Relaxed point defects in CaHgMo2O8 (I-4)

Each is one defect in a periodic cell, named by the atoms that it adds and removes. Nearby atoms may have rearranged, and its site needn't be the most stable one. Unless it was free, the lattice is the bulk crystal's, which may come from another functional.

Mo in place of one Hg atom (Ca5Hg4Mo11O40, charge +3, atomic moments summing to 0.9 μB), loosely relaxed in r2SCAN:
60
Lattice="-7.8545 -2.6182 5.6833 -7.8545 -2.6182 -5.6833 2.6182 -7.8545 5.6833" pbc="T T T"
O -6.441 -3.458 -3.893
Hg -7.85 -5.327 -2.873
Mo -5.32 -2.635 -2.837
O -5.987 -6.557 -1.882
O -4.437 -3.88 -1.901
O -9.732 -3.765 -1.858
O -7.023 -3.783 -1.179
O -3.477 -1.396 -0.989
O -8.462 -6.6 -0.708
Ca -10.469 -5.235 -0.005
Ca -5.253 -5.192 -0.017
Mo -2.616 -2.616 -0.009
Mo -7.731 -7.854 0.264
O -11.839 -7.245 0.696
O -9.106 -3.221 0.698
O -3.836 -3.475 0.973
O -1.396 -1.758 0.975
O -9.026 -8.677 1.177
O -4.165 -8.607 1.224
O -6.304 -7.098 1.223
O -8.989 -5.968 1.844
O -11.946 -4.501 1.844
O -6.646 -4.388 1.791
O -1.354 -4.438 1.889
O -6.474 -9.456 2.015
O -3.995 -6.249 2.013
Mo -7.87 -10.388 2.828
Mo -5.234 -7.852 2.837
Mo -2.599 -5.319 2.826
Mo -7.765 -5.213 2.848
Hg -5.237 -2.519 2.811
Hg -10.565 -7.857 2.865
O -3.629 -9.09 3.66
O -6.835 -6.612 3.661
O -3.354 -4.09 3.827
O -8.652 -3.97 3.784
O -8.693 -9.273 3.89
O -1.774 -6.438 3.883
O -4.478 -6.782 4.45
O -5.987 -8.921 4.451
O -6.065 -4.062 4.5
O -9.611 -6.456 4.692
O -11.294 -9.245 4.906
O 0.818 -6.46 4.909
O -9.867 -11.726 4.973
Mo -5.228 -10.343 5.416
Mo -5.239 -5.357 5.409
Ca -7.895 -7.872 5.691
Ca -2.572 -7.831 5.69
Ca -7.836 -2.658 5.667
Mo -10.596 -10.469 5.944
O -6.46 -6.056 6.45
O -4.007 -9.645 6.456
O -9.301 -9.646 6.855
O -6.526 -8.6 7.551
O -1.259 -8.65 7.572
O -3.938 -7.102 7.557
Hg -7.758 -10.466 8.545
Mo -5.235 -7.85 8.519
O -4.491 -9.142 9.489

One Hg vacancy (Ca12Hg11Mo24O96, charge -2), loosely relaxed in r2SCAN:
143
Lattice="7.8545 7.8545 5.6833 7.8545 -7.8545 -5.6833 -5.2363 5.2363 -11.3667" pbc="T T T"
Ca 2.614 -2.565 -17.005
O 6.033 1.338 -13.231
O 0.722 1.477 -13.15
O 4.52 -1.478 -13.149
O 1.799 -1.443 -12.268
O 3.433 1.447 -12.262
O -3.44 3.885 -12.319
O 1.818 3.937 -12.299
O 7.043 3.868 -12.324
Ca 0.056 0.007 -11.412
Ca 5.18 -0.001 -11.411
Mo 7.848 2.598 -11.377
Ca 5.231 5.227 -11.358
Mo 2.61 2.658 -11.33
O 6.599 -3.427 -10.406
O 3.877 -1.813 -10.367
O 1.352 1.82 -10.361
O 6.59 1.792 -10.413
O -1.368 3.432 -10.408
O 9.114 3.386 -10.425
O 3.871 3.469 -10.349
O 9 5.959 -9.581
O 1.355 -0.78 -9.49
O 6.594 -0.789 -9.511
O 3.882 0.787 -9.49
O 9.112 0.774 -9.502
O -3.893 4.441 -9.507
O 6.564 4.434 -9.495
O 1.359 4.475 -9.5
O -1.338 6.025 -9.493
O 3.871 6.051 -9.499
Hg 5.224 -2.62 -8.529
Mo 2.619 0.004 -8.517
Mo 7.851 -0.009 -8.525
Hg 0.004 2.624 -8.535
Hg 5.243 2.626 -8.534
Hg 10.47 2.649 -8.522
Mo -2.608 5.216 -8.526
Mo 2.623 5.249 -8.523
Mo 7.836 5.233 -8.521
Hg -0.029 7.857 -8.534
Hg 5.272 7.865 -8.528
O 7.07 -3.976 -7.564
O -1.804 3.938 -7.556
O 8.639 3.956 -7.555
O 8.627 -1.266 -7.54
O 3.399 -1.246 -7.526
O 7.068 1.25 -7.542
O 1.838 1.257 -7.525
O 3.406 3.995 -7.531
O 1.835 6.503 -7.541
O 7.052 6.513 -7.538
O 3.407 9.218 -7.542
O 4.393 -3.973 -6.697
O 9.673 1.261 -6.66
O 0.812 9.2 -6.659
O 6.045 -1.265 -6.644
O -0.793 1.253 -6.648
O 4.446 1.264 -6.647
O 11.273 3.925 -6.622
O 0.82 3.975 -6.642
O 6.045 3.982 -6.639
O -0.772 6.499 -6.621
O 4.428 6.505 -6.643
O 6.008 9.217 -6.622
Ca 2.633 -2.626 -5.677
Mo 0.014 -0.001 -5.682
Mo 5.251 0.002 -5.685
Mo 10.48 0.004 -5.696
Ca -2.614 2.621 -5.697
Ca 2.635 2.623 -5.686
Ca 7.869 2.622 -5.689
Mo 0.013 5.231 -5.674
Mo 5.242 5.248 -5.686
Mo 10.478 5.202 -5.652
Ca 2.616 7.86 -5.683
Mo 5.216 10.48 -5.67
Ca 7.854 -2.677 -5.642
O 9.297 -6.05 -4.787
O 6.409 -4.418 -4.781
O 3.988 -0.801 -4.727
O 9.212 -0.783 -4.75
O 1.278 0.802 -4.724
O 6.506 0.812 -4.726
O 11.741 0.809 -4.734
O 3.985 4.441 -4.722
O 9.213 4.39 -4.672
O 1.275 6.037 -4.709
O 6.503 6.047 -4.726
O 3.963 9.661 -4.705
O 9.332 -3.335 -3.903
O 3.959 -3.397 -3.811
O 6.517 -1.814 -3.826
O 11.773 -1.807 -3.81
O -1.247 1.83 -3.844
O 3.993 1.84 -3.837
O 9.21 1.815 -3.816
O 1.259 3.395 -3.841
O 6.497 3.405 -3.831
O 11.725 3.384 -3.829
O 3.982 7.06 -3.828
O 6.498 8.629 -3.831
Mo 0.002 2.617 -2.853
Mo 5.244 7.847 -2.851
Mo 5.235 -2.595 -2.844
Mo 10.495 -2.611 -2.842
Hg 2.631 -0.001 -2.831
Hg 7.861 -0.034 -2.834
Hg 13.087 0.004 -2.833
Mo 5.244 2.622 -2.844
Mo 10.462 2.619 -2.841
Hg 2.614 5.229 -2.835
Hg 7.86 5.233 -2.85
O 4.436 -1.322 -1.872
O 9.688 -1.34 -1.873
O 0.785 1.357 -1.878
O 6.047 1.376 -1.867
O 11.24 1.358 -1.864
O 4.469 3.889 -1.87
O 9.67 3.872 -1.855
O 6.032 6.593 -1.864
O 4.464 9.099 -1.866
O 3.468 1.371 -1.017
O 8.663 1.371 -0.954
O 13.894 1.357 -1.002
O 1.814 3.883 -1.003
O 7.05 3.893 -0.959
O 3.43 6.592 -0.971
O 8.665 6.587 -0.956
Ca 5.228 0.011 -0.005
Mo 2.653 2.628 -0.035
Mo 7.858 2.631 0
Mo 13.056 2.615 -0.036
Ca 5.235 5.243 0.009
O 11.778 1.822 0.933
O 3.933 3.423 0.932
O 6.599 1.827 0.96
O 9.112 3.437 0.965
O 6.606 7.054 0.96
O 6.608 4.465 1.862
O 9.117 6.031 1.863
Mo 7.861 5.244 2.848
O 7.077 6.499 3.828

One Ca vacancy (Ca11Hg12Mo24O96, charge -2), loosely relaxed in r2SCAN:
143
Lattice="7.8545 7.8545 5.6833 7.8545 -7.8545 -5.6833 -5.2363 5.2363 -11.3667" pbc="T T T"
Hg 2.615 -0.064 -14.262
O 4.447 -1.369 -13.193
O 0.801 1.349 -13.238
O 6.018 1.375 -13.222
O 1.814 -1.353 -12.308
O 3.415 1.351 -12.334
O 1.814 3.876 -12.334
O 7.042 3.905 -12.309
Mo 2.62 -2.619 -11.359
Ca 5.235 -0.006 -11.375
Mo 2.613 2.61 -11.377
Mo 7.838 2.616 -11.357
Ca -0.016 5.23 -11.368
O 6.592 -3.419 -10.409
O 3.872 -1.815 -10.384
O 1.352 1.807 -10.411
O 6.556 1.796 -10.416
O -1.341 3.422 -10.439
O 3.869 3.414 -10.416
O 8.991 3.357 -10.28
O 1.349 -0.781 -9.504
O 6.587 -0.794 -9.498
O 3.865 0.784 -9.51
O 9.11 0.753 -9.488
O -3.774 4.424 -9.463
O 1.366 4.44 -9.514
O 6.531 4.455 -9.48
O -1.29 6.02 -9.478
O 3.869 6.014 -9.507
O 9.017 6.052 -9.455
Hg 10.482 2.691 -8.581
Hg 5.236 -2.629 -8.512
Mo 2.608 0.006 -8.527
Mo 7.846 -0.007 -8.517
Hg -0.027 2.634 -8.541
Hg 5.248 2.617 -8.537
Mo -2.577 5.248 -8.502
Mo 2.617 5.226 -8.526
Mo 7.818 5.224 -8.501
Hg 5.257 7.847 -8.525
Hg 0.003 7.875 -8.528
O 7.075 -3.913 -7.568
O 1.826 1.269 -7.553
O 3.405 9.139 -7.577
O 8.635 -1.256 -7.529
O 3.395 -1.243 -7.539
O 7.07 1.259 -7.534
O -1.791 3.983 -7.501
O 3.408 3.968 -7.548
O 8.645 3.986 -7.508
O 1.829 6.48 -7.547
O 7.022 6.477 -7.494
O -0.803 1.254 -6.66
O 9.683 1.274 -6.65
O 0.821 3.977 -6.653
O 4.413 -3.936 -6.635
O 6.032 -1.246 -6.633
O 4.427 1.269 -6.645
O 6.031 3.961 -6.626
O 11.28 3.971 -6.627
O -0.794 6.5 -6.635
O 4.41 6.477 -6.631
O 0.804 9.193 -6.618
O 6.054 9.175 -6.635
Mo 5.234 -5.219 -5.696
Ca 2.616 -2.614 -5.676
Ca 7.859 -2.629 -5.682
Mo -0.001 0 -5.689
Mo 5.228 0.011 -5.674
Mo 10.478 0.013 -5.689
Ca -2.609 2.614 -5.682
Ca 2.615 2.622 -5.678
Ca 7.861 2.623 -5.691
Mo 0.004 5.228 -5.687
Mo 5.233 5.231 -5.675
Ca 2.611 7.867 -5.687
Ca 7.848 7.853 -5.694
Mo 5.233 10.454 -5.697
O 6.52 -4.424 -4.74
O 3.97 -0.789 -4.716
O 9.213 -0.787 -4.728
O 1.268 0.805 -4.742
O 6.492 0.816 -4.715
O 11.737 0.805 -4.722
O 3.974 4.427 -4.713
O 9.212 4.436 -4.71
O 1.259 6.045 -4.729
O 6.491 6.036 -4.705
O 3.951 9.655 -4.737
O 9.333 -5.974 -4.599
O -1.247 1.825 -3.859
O 1.25 3.443 -3.868
O 3.993 -3.4 -3.833
O 9.222 -3.356 -3.81
O 6.509 -1.823 -3.837
O 11.742 -1.812 -3.814
O 3.97 1.829 -3.817
O 9.202 1.838 -3.835
O 6.485 3.397 -3.823
O 11.725 3.4 -3.828
O 3.967 7.058 -3.82
O 6.481 8.632 -3.827
Mo 5.258 -2.624 -2.854
Mo -0.011 2.654 -2.864
Mo 10.481 -2.594 -2.833
Hg 2.548 0.003 -2.788
Hg 7.857 -0.004 -2.845
Hg 13.159 -0.009 -2.79
Mo 5.23 2.61 -2.84
Mo 10.458 2.624 -2.85
Hg 2.593 5.22 -2.831
Hg 7.844 5.233 -2.84
Mo 5.222 7.853 -2.844
O 4.49 -1.368 -1.879
O 9.68 -1.343 -1.85
O 6.022 1.356 -1.862
O 11.217 1.363 -1.877
O 0.814 1.458 -1.905
O 4.449 3.87 -1.86
O 9.674 3.882 -1.862
O 6.011 6.598 -1.861
O 4.448 9.118 -1.868
O 1.875 -1.481 -1.087
O 13.826 1.484 -1.091
O 3.433 1.335 -0.952
O 8.65 1.356 -0.968
O 7.042 3.875 -0.975
O 3.424 6.602 -0.967
O 8.656 6.599 -0.978
O 1.812 3.899 -0.933
Ca 10.483 0.002 0.003
Mo 2.633 2.618 0.008
Mo 7.851 2.618 -0.006
Ca 5.23 5.236 0.007
O 6.605 1.792 0.949
O 11.812 1.813 0.932
O 3.913 3.437 0.948
O 9.124 3.411 0.944
O 6.589 7.048 0.943
O 6.611 4.404 1.809
O 9.107 6.024 1.823
Mo 7.87 5.192 2.815
O 7.042 6.389 3.772
